Relaxed crystal structures

Sb2O3 (P21/c), relaxed in r2SCAN+rVV10:
{"group": "P2_1/c", "cell": {"a": 4.166, "b": 14.718, "c": 7.014, "beta": 126.44}, "sites": [["Sb", "4e", 0.3875, 0.1587, 0.2285], ["Sb", "4e", 0.447, 0.0981, 0.7857], ["O", "4e", -0.0533, 0.61, 0.6082], ["O", "4e", 0.2792, 0.2147, 0.6184], ["O", "4e", 0.2227, 0.6459, 0.3838]]}

Sb2O3 (P21/c), no spin, relaxed in r2SCAN+rVV10:
{"group": "P2_1/c", "cell": {"a": 4.166, "b": 14.722, "c": 7.016, "beta": 126.44}, "sites": [["Sb", "4e", 0.3908, 0.1586, 0.2306], ["Sb", "4e", 0.4503, 0.0981, 0.7879], ["O", "4e", -0.0564, 0.61, 0.606], ["O", "4e", 0.2825, 0.2148, 0.6207], ["O", "4e", 0.2195, 0.6459, 0.3816]]}

As2O3 (Pccn), relaxed in r2SCAN+rVV10:
{"group": "Pccn", "cell": {"a": 4.661, "b": 12.581, "c": 5.16}, "sites": [["As", "8e", 0.0641, 0.1322, 0.164], ["O", "4c", 0.25, 0.25, 0.0503], ["O", "8e", 0.1566, 0.0702, 0.8585]]}

Sb2O3 (P-3m1), relaxed in r2SCAN+rVV10:
{"group": "P-3m1", "cell": {"a": 7.785, "c": 6.928}, "sites": [["Sb", "2d", "1/3", "2/3", 0.786], ["Sb", "6i", 0.1786, 0.8214, 0.2188], ["O", "6i", 0.4578, 0.5422, 0.286], ["O", "6i", 0.2063, 0.7937, 0.9376]]}
